Relaxed structures: AuSn with Cu on 5 of 10 Au sites and Pb on 5 of 10 Sn sites

The cell and atoms relaxed within their starting symmetry. The learned potential PET-MAD chose the sites of any additives.

The crystal (Au5Cu5Pb5Sn5), relaxed in r2SCAN:
20
Lattice="6.8672 -0.0118 0.1501 -0.013 7.5512 -0.0157 -0.1575 -3.7931 8.4232" pbc="T T T"
Au 6.859 0.07 0.149
Cu 3.468 3.734 0.116
Sn 2.489 1.245 0.765
Sn 5.729 2.532 0.981
Au 1.337 3.602 1.745
Cu 4.754 0.089 1.752
Pb 3.781 5.048 2.587
Pb 0.222 6.25 2.562
Au 2.673 0.178 3.381
Cu 6.079 3.618 3.465
Sn 5.17 1.195 4.236
Sn 1.503 2.536 4.356
Cu 0.566 0.086 5.03
Au 4.013 3.569 5.171
Pb 6.475 -2.518 5.933
Pb 2.892 -1.286 5.962
Cu 1.963 3.732 6.811
Au 5.339 0.064 6.851
Pb 1.001 1.233 7.586
Sn 4.252 2.499 7.796
